Relaxed structures from a DFT study of the Σ3 (110) twist grain boundary in fcc Al

They can include metastable forms and reference structures, such as a clean host or a free molecule. Learned potentials proposed many of the starting structures, and made any amorphous part.

The cleaved cell (Al10), relaxed in r2SCAN:
10
Lattice="3.2616 -2.3063 0 1.6308 2.3063 0 0 0 27.1232" pbc="T T F"
Al 2.452 0.003 7.298
Al 0.005 0.003 8.618
Al 2.452 0.003 10.063
Al 0.005 0.003 11.416
Al 2.452 0.003 12.848
Al 0.005 0.003 14.275
Al 2.452 0.003 15.707
Al 0.005 0.003 17.06
Al 2.452 0.003 18.505
Al 0.005 0.003 19.826
